Relaxed crystal structures

Ba2LuWO6 (R-3m), relaxed in r2SCAN+U:
{"group": "R-3m", "cell": {"a": 5.941, "c": 14.274}, "sites": [["Ba", "6c", 0, 0, 0.2511], ["Lu", "3a", 0, 0, 0], ["W", "3b", 0, 0, 0.5], ["O", "18h", 0.1596, 0.8404, 0.5777]]}

Mn2ScWO6 (P1), relaxed in r2SCAN+U:
{"group": "P1", "cell": {"a": 5.275, "b": 5.312, "c": 5.664, "alpha": 62.05, "beta": 62.53, "gamma": 60.84}, "sites": [["Mn", "1a", 0, 0, 0], ["Mn", "1a", 0.289, 0.2687, 0.1669], ["Sc", "1a", 0.4986, 0.4736, 0.5247], ["W", "1a", 0.7918, 0.7874, 0.6285], ["O", "1a", 0.0538, 0.6904, 0.8174], ["O", "1a", 0.1782, 0.5779, 0.3561], ["O", "1a", 0.4181, 0.0609, 0.825], ["O", "1a", 0.5968, 0.8679, 0.3588], ["O", "1a", 0.6738, 0.4167, 0.8298], ["O", "1a", 0.8818, 0.1764, 0.3447]]}

MnCrWO6 (Pc), relaxed in r2SCAN+U:
{"group": "Pn", "cell": {"a": 4.598, "b": 4.613, "c": 8.967, "beta": 91.52}, "sites": [["W", "2a", 0, 0.756, 0], ["Cr", "2a", 0.0042, 0.7392, 0.3336], ["Mn", "2a", 0.0052, 0.753, 0.6651], ["O", "2a", 0.2056, 0.5628, 0.1605], ["O", "2a", 0.8186, 0.9459, 0.1616], ["O", "2a", 0.216, 0.532, 0.4925], ["O", "2a", 0.8121, 0.9339, 0.502], ["O", "2a", 0.2027, 0.5733, 0.8359], ["O", "2a", 0.8094, 0.9665, 0.8485]]}

Mn2VWO6 (P1), relaxed in r2SCAN+U:
{"group": "P1", "cell": {"a": 5.186, "b": 5.179, "c": 5.679, "alpha": 62.53, "beta": 62.85, "gamma": 61.33}, "sites": [["Mn", "1a", 0, 0, 0], ["Mn", "1a", 0.2962, 0.2607, 0.1667], ["V", "1a", 0.4862, 0.4664, 0.5443], ["W", "1a", 0.802, 0.7881, 0.6203], ["O", "1a", 0.0615, 0.6865, 0.8168], ["O", "1a", 0.2024, 0.5649, 0.3591], ["O", "1a", 0.4218, 0.0639, 0.8188], ["O", "1a", 0.6011, 0.8445, 0.3642], ["O", "1a", 0.6818, 0.4047, 0.8218], ["O", "1a", 0.8772, 0.1809, 0.3401]]}

Co3Mn3W2O12 (P1), relaxed in r2SCAN+U:
{"group": "P1", "cell": {"a": 11.153, "b": 5.578, "c": 5.577, "alpha": 55.92, "beta": 55.95, "gamma": 55.94}, "sites": [["Co", "1a", 0.0795, 0.159, 0.159], ["Co", "1a", 0.5757, 0.1663, 0.1578], ["Co", "1a", 0.188, 0.383, 0.378], ["Mn", "1a", 0.6871, 0.3831, 0.3793], ["Mn", "1a", 0.3236, 0.6691, 0.6615], ["Mn", "1a", 0.8321, 0.6573, 0.6561], ["W", "1a", 0.4321, 0.8764, 0.8673], ["W", "1a", 0.9337, 0.8701, 0.871], ["O", "1a", 0.302, 0.9804, 0.2243], ["O", "1a", 0.8013, 0.9732, 0.2285], ["O", "1a", 0.1104, 0.6095, 0.9816], ["O", "1a", 0.6126, 0.612, 0.9644], ["O", "1a", 0.4819, 0.2357, 0.6061], ["O", "1a", 0.9873, 0.2256, 0.6071], ["O", "1a", 0.2426, 0.0817, 0.7647], ["O", "1a", 0.745, 0.0708, 0.7731], ["O", "1a", 0.3798, 0.4994, 0.074], ["O", "1a", 0.8858, 0.4911, 0.0697], ["O", "1a", 0.0372, 0.7682, 0.492], ["O", "1a", 0.5314, 0.7784, 0.4901]]}

Mn3Fe3W2O12 (P1), relaxed in r2SCAN+U:
{"group": "P1", "cell": {"a": 10.635, "b": 5.22, "c": 5.615, "alpha": 62.68, "beta": 91.48, "gamma": 60.12}, "sites": [["Mn", "1a", 0, 0, 0], ["Mn", "1a", 0.4982, 0.0016, -0.0006], ["Fe", "1a", 0.1479, 0.4208, 0.8544], ["Mn", "1a", 0.6435, 0.4285, 0.8392], ["Fe", "1a", 0.3986, 0.4284, 0.3393], ["Fe", "1a", 0.8983, 0.4183, 0.3458], ["W", "1a", 0.2453, 0.0154, 0.4711], ["W", "1a", 0.748, 0.0076, 0.4707], ["O", "1a", 0.0609, 0.4897, 0.1929], ["O", "1a", 0.5623, 0.4907, 0.1888], ["O", "1a", 0.1263, 0.8871, 0.6656], ["O", "1a", 0.6247, 0.9047, 0.6659], ["O", "1a", 0.1979, 0.9333, 0.1731], ["O", "1a", 0.6979, 0.9192, 0.1869], ["O", "1a", 0.2955, 0.1715, 0.6685], ["O", "1a", 0.7985, 0.1692, 0.668], ["O", "1a", 0.35, 0.1901, 0.2027], ["O", "1a", 0.849, 0.1902, 0.1974], ["O", "1a", 0.4273, 0.5531, 0.6532], ["O", "1a", 0.9304, 0.5479, 0.6574]]}
